Relaxed point defects in AgCuZrTe3 (C2/m)

Each is one defect in a periodic cell, named by the atoms that it adds and removes. Nearby atoms may have rearranged, and its site needn't be the most stable one. Unless it was free, the lattice is the bulk crystal's, which may come from another functional.

Zr in place of one Ag atom (Ag7Cu8Te24Zr9, charge +1), loosely relaxed in r2SCAN+rVV10:
48
Lattice="-0.7773 -8.1906 7.5726 0.7773 -8.1906 -7.5726 10.2684 -6.143 0.0516" pbc="T T T"
Te 9.151 -12.271 -6.24
Te 5.669 -10.241 -5.953
Te 1.843 -8.156 -5.003
Zr 4.516 -8.2 -4.307
Ag 4.592 -12.304 -4.136
Ag 6.453 -14.336 -3.376
Ag 6.457 -10.294 -3.294
Te 9.076 -18.463 -2.58
Te 9.079 -14.377 -2.568
Te 9.098 -10.301 -2.563
Te 5.377 -16.374 -1.492
Te 5.382 -12.322 -1.466
Te 5.396 -8.184 -1.549
Te 1.881 -14.299 -1.313
Te 1.902 -10.227 -1.294
Te 1.897 -6.14 -1.288
Cu 9.472 -20.511 -1.028
Cu 9.5 -16.419 -1.019
Cu 9.499 -12.33 -1.006
Cu 9.446 -8.233 -1.032
Zr 7.352 -18.406 -0.417
Zr 7.357 -14.362 -0.4
Zr 7.364 -10.283 -0.364
Zr 7.349 -6.117 -0.376
Zr 2.958 -16.392 0.381
Zr 2.939 -12.292 0.432
Zr 2.936 -4.087 0.443
Zr 2.951 -8.191 0.452
Cu 0.778 -14.249 1.026
Cu 0.768 -2.071 1.026
Cu 0.813 -10.201 1.063
Cu 0.814 -6.112 1.072
Te 8.402 -16.402 1.335
Te 8.401 -12.325 1.349
Te 8.366 -8.205 1.332
Te 4.906 -10.237 1.53
Te 4.901 -6.162 1.533
Te 4.877 -14.35 1.615
Te 1.191 -12.243 2.615
Te 1.209 -8.156 2.621
Te 1.191 -4.062 2.626
Ag 3.811 -12.262 3.43
Ag 3.838 -8.195 3.414
Ag 5.669 -10.234 4.197
Ag 5.676 -14.267 4.258
Te 8.313 -14.371 5.001
Te 4.597 -12.25 6.101
Te 1.094 -10.268 6.262

Zr in place of one Ag atom (Ag7Cu8Te24Zr9, charge +2, atomic moments summing to 0.7 μB), loosely relaxed in r2SCAN+rVV10:
48
Lattice="-0.7773 -8.1906 7.5726 0.7773 -8.1906 -7.5726 10.2684 -6.143 0.0516" pbc="T T T"
Te 9.16 -12.261 -6.225
Te 5.675 -10.232 -5.943
Te 1.866 -8.155 -5.023
Zr 4.534 -8.198 -4.346
Ag 4.581 -12.291 -4.136
Ag 6.454 -14.311 -3.368
Ag 6.451 -10.301 -3.275
Te 9.08 -18.459 -2.582
Te 9.085 -14.383 -2.569
Te 9.096 -10.314 -2.555
Te 5.383 -8.182 -1.581
Te 5.379 -16.372 -1.492
Te 5.377 -12.324 -1.459
Te 1.888 -14.266 -1.319
Te 1.898 -10.216 -1.299
Te 1.899 -6.155 -1.292
Cu 9.475 -20.501 -1.023
Cu 9.497 -16.42 -1.013
Cu 9.501 -12.341 -0.998
Cu 9.434 -8.24 -1.031
Zr 7.36 -18.401 -0.413
Zr 7.365 -14.369 -0.398
Zr 7.359 -6.086 -0.364
Zr 7.377 -10.32 -0.347
Zr 2.915 -16.391 0.296
Zr 2.93 -12.247 0.431
Zr 2.92 -4.128 0.437
Zr 2.949 -8.194 0.459
Cu 0.779 -14.236 1.022
Cu 0.747 -2.075 1.022
Cu 0.807 -10.201 1.062
Cu 0.81 -6.124 1.075
Te 8.406 -16.4 1.346
Te 8.348 -8.2 1.325
Te 8.406 -12.343 1.365
Te 4.912 -10.25 1.538
Te 4.902 -6.143 1.538
Te 4.891 -14.362 1.625
Te 1.191 -12.238 2.616
Te 1.222 -8.162 2.627
Te 1.179 -4.065 2.619
Ag 3.81 -12.274 3.428
Ag 3.863 -8.191 3.405
Ag 5.667 -10.251 4.208
Ag 5.68 -14.257 4.273
Te 8.317 -14.367 5.015
Te 4.59 -12.246 6.109
Te 1.093 -10.291 6.262

Zr in place of one Cu atom (Ag8Cu7Te24Zr9, charge +3), loosely relaxed in r2SCAN+rVV10:
48
Lattice="-0.7773 -8.1906 7.5726 0.7773 -8.1906 -7.5726 10.2684 -6.143 0.0516" pbc="T T T"
Te 9.145 -12.299 -6.18
Te 5.645 -10.231 -6.017
Te 1.934 -8.162 -4.952
Ag 4.606 -12.396 -4.201
Ag 4.526 -8.163 -4.098
Ag 6.501 -14.395 -3.337
Ag 6.232 -10.248 -3.332
Te 8.891 -10.626 -2.733
Te 9.098 -18.412 -2.517
Te 9.105 -14.459 -2.515
Zr 9.674 -8.255 -1.602
Te 5.302 -12.397 -1.537
Te 5.389 -16.355 -1.448
Te 5.381 -8.186 -1.441
Te 1.877 -14.301 -1.258
Te 1.909 -10.233 -1.279
Te 1.898 -6.143 -1.302
Cu 9.483 -20.435 -0.934
Cu 9.507 -16.433 -0.913
Cu 9.493 -12.408 -0.946
Zr 7.103 -10.509 -0.375
Zr 7.15 -5.897 -0.372
Zr 7.334 -18.372 -0.334
Zr 7.347 -14.388 -0.335
Zr 2.926 -8.208 0.444
Zr 2.988 -16.265 0.52
Zr 2.938 -12.262 0.464
Zr 3.008 -4.203 0.475
Te 8.552 -8.225 0.927
Cu 0.891 -1.996 0.994
Cu 0.79 -14.279 1.105
Cu 0.819 -10.198 1.088
Cu 0.81 -6.1 1.063
Te 8.393 -16.39 1.431
Te 8.374 -12.288 1.386
Te 4.905 -14.31 1.588
Te 4.92 -10.197 1.599
Te 4.941 -6.203 1.594
Te 1.187 -8.133 2.63
Te 1.205 -4.036 2.589
Te 1.2 -12.23 2.654
Ag 3.839 -12.194 3.379
Ag 3.767 -8.177 3.493
Ag 5.713 -10.143 4.236
Ag 5.519 -14.327 4.263
Te 8.194 -14.054 4.848
Te 4.575 -12.195 6.03
Te 1.358 -10.206 6.277

Zr in place of one Cu atom (Ag8Cu7Te24Zr9, charge +2, atomic moments summing to 0.6 μB), relaxed in r2SCAN+rVV10:
48
Lattice="-0.7773 -8.1906 7.5726 0.7773 -8.1906 -7.5726 10.2684 -6.143 0.0516" pbc="T T T"
Te 9.147 -12.29 -6.202
Te 5.648 -10.235 -6.023
Te 1.96 -8.155 -4.947
Ag 4.588 -12.367 -4.153
Ag 4.557 -8.157 -4.112
Ag 6.463 -14.342 -3.313
Ag 6.271 -10.243 -3.343
Te 8.938 -10.671 -2.812
Te 9.089 -18.43 -2.539
Te 9.09 -14.465 -2.534
Te 5.387 -16.352 -1.463
Te 5.322 -12.331 -1.483
Zr 9.588 -8.352 -1.478
Te 5.381 -8.175 -1.458
Te 1.876 -14.314 -1.271
Te 1.893 -10.232 -1.276
Te 1.923 -6.147 -1.297
Cu 9.475 -20.448 -0.955
Cu 9.508 -12.411 -0.973
Cu 9.492 -16.445 -0.936
Zr 7.326 -18.38 -0.356
Zr 7.345 -14.36 -0.352
Zr 7.264 -10.358 -0.411
Zr 7.16 -5.928 -0.363
Zr 2.996 -16.278 0.509
Zr 2.924 -12.269 0.458
Zr 2.936 -8.222 0.453
Zr 3.003 -4.198 0.486
Cu 0.873 -1.992 1.014
Cu 0.791 -14.294 1.088
Cu 0.796 -10.204 1.09
Te 8.501 -8.157 1.115
Cu 0.809 -6.101 1.057
Te 8.376 -16.394 1.406
Te 8.391 -12.292 1.362
Te 4.901 -14.306 1.578
Te 4.916 -10.219 1.561
Te 4.933 -6.182 1.603
Te 1.178 -12.245 2.643
Te 1.189 -8.136 2.627
Te 1.201 -4.039 2.598
Ag 3.817 -12.184 3.381
Ag 3.789 -8.2 3.467
Ag 5.707 -10.157 4.21
Ag 5.526 -14.296 4.255
Te 8.204 -14.137 4.884
Te 4.572 -12.207 6.036
Te 1.322 -10.224 6.288

One interstitial Cu atom (Ag20Cu21Te60Zr20, charge +1), relaxed in r2SCAN+rVV10:
121
Lattice="-1.5546 0 15.1451 9.4911 -10.2383 7.6241 9.4911 10.2383 7.6241" pbc="T T T"
Te 1.197 0.016 2.624
Ag 3.844 -4.097 3.412
Ag 3.824 -0.009 3.426
Ag 3.826 4.1 3.421
Te 4.597 -4.097 6.08
Te 4.6 0 6.083
Te 4.598 4.095 6.083
Zr 6.556 -6.149 7.177
Zr 6.558 -2.053 7.175
Zr 6.558 2.042 7.174
Zr 6.558 6.134 7.176
Zr 2.164 0.01 8.011
Cu 10.278 -8.171 8.695
Cu 10.286 -4.073 8.69
Cu 10.293 0.023 8.687
Cu 10.295 4.116 8.689
Cu 10.284 8.208 8.695
Te 7.607 -8.199 8.904
Te 7.614 -4.101 8.901
Te 7.622 -0.004 8.893
Te 7.624 4.086 8.895
Te 7.611 8.183 8.904
Te 4.129 -2.042 9.113
Te 4.122 2.046 9.109
Te 10.688 -6.123 10.247
Te 10.702 -2.028 10.242
Te 0.427 0.023 10.188
Te 10.703 2.066 10.241
Te 10.703 6.159 10.245
Ag 3.072 -4.086 10.981
Ag 13.333 -2.056 11.034
Ag 3.054 -0.02 10.976
Ag 13.334 2.05 11.036
Ag 3.051 4.107 10.975
Ag 4.9 -2.045 11.773
Ag 4.828 2.053 11.781
Te 7.471 2.04 12.549
Te 7.518 -6.153 12.574
Te 7.525 -2.028 12.601
Te 7.523 6.104 12.599
Te 3.8 -0.019 13.646
Te 3.797 4.115 13.645
Te 3.82 -4.093 13.651
Te 14.086 -2.05 13.703
Te 14.089 2.045 13.704
Te 10.599 -8.188 13.908
Te 10.6 -4.095 13.91
Te 10.612 -0.012 13.925
Te 10.611 4.112 13.92
Te 10.598 8.195 13.911
Cu 7.926 -8.207 14.12
Cu 7.926 -4.104 14.123
Cu 7.939 0.036 14.141
Cu 7.937 4.044 14.14
Cu 7.924 8.165 14.133
Zr 5.781 -6.15 14.749
Zr 5.763 -2.069 14.741
Zr 5.692 2.045 14.731
Zr 5.759 6.157 14.741
Zr 16.046 -0.01 14.8
Zr 11.655 -6.145 15.635
Zr 11.672 -2.076 15.644
Zr 1.375 0.005 15.592
Zr 11.672 2.052 15.63
Zr 11.67 6.177 15.641
Cu 8.389 2.052 15.671
Cu 9.511 -8.171 16.254
Cu 9.511 -4.087 16.255
Cu 9.547 -0.039 16.3
Cu 9.548 4.157 16.295
Cu 9.511 8.219 16.258
Te 6.841 -8.196 16.473
Te 6.838 -4.094 16.471
Te 6.794 -0.004 16.506
Te 6.792 4.097 16.507
Te 6.834 8.18 16.478
Te 13.62 -4.107 16.737
Te 3.347 -2.041 16.69
Te 13.613 -0.016 16.733
Te 3.32 2.048 16.692
Te 13.611 4.107 16.734
Te 9.917 -6.132 17.812
Te 9.931 -2.065 17.829
Te 9.928 6.185 17.824
Te 9.973 2.059 17.877
Ag 12.568 -2.065 18.605
Ag 12.658 2.043 18.581
Ag 14.388 -4.099 19.401
Ag 4.103 -2.046 19.356
Ag 14.395 -0.027 19.4
Ag 4.094 2.055 19.355
Ag 14.385 4.123 19.407
Te 6.734 -6.163 20.146
Te 6.736 -2.066 20.143
Te 6.731 2.033 20.139
Te 6.736 6.127 20.144
Te 17.013 -0.025 20.202
Te 13.309 -2.048 21.274
Te 13.315 2.046 21.27
Te 9.81 -8.187 21.492
Te 9.816 -4.086 21.487
Te 9.826 0.006 21.488
Te 9.827 4.104 21.488
Te 9.814 8.192 21.491
Cu 7.138 -8.212 21.701
Cu 7.145 -4.116 21.697
Cu 7.155 -0.016 21.689
Cu 7.156 4.077 21.692
Cu 7.143 8.171 21.701
Zr 15.272 -0.004 22.375
Zr 10.864 -6.136 23.214
Zr 10.88 -2.043 23.212
Zr 10.884 2.054 23.212
Zr 10.881 6.152 23.215
Te 12.837 -4.102 24.313
Te 12.835 0.001 24.307
Te 12.836 4.096 24.306
Ag 13.595 -4.098 26.981
Ag 13.597 0 26.969
Ag 13.596 4.099 26.974
Te 16.225 -0.019 27.77
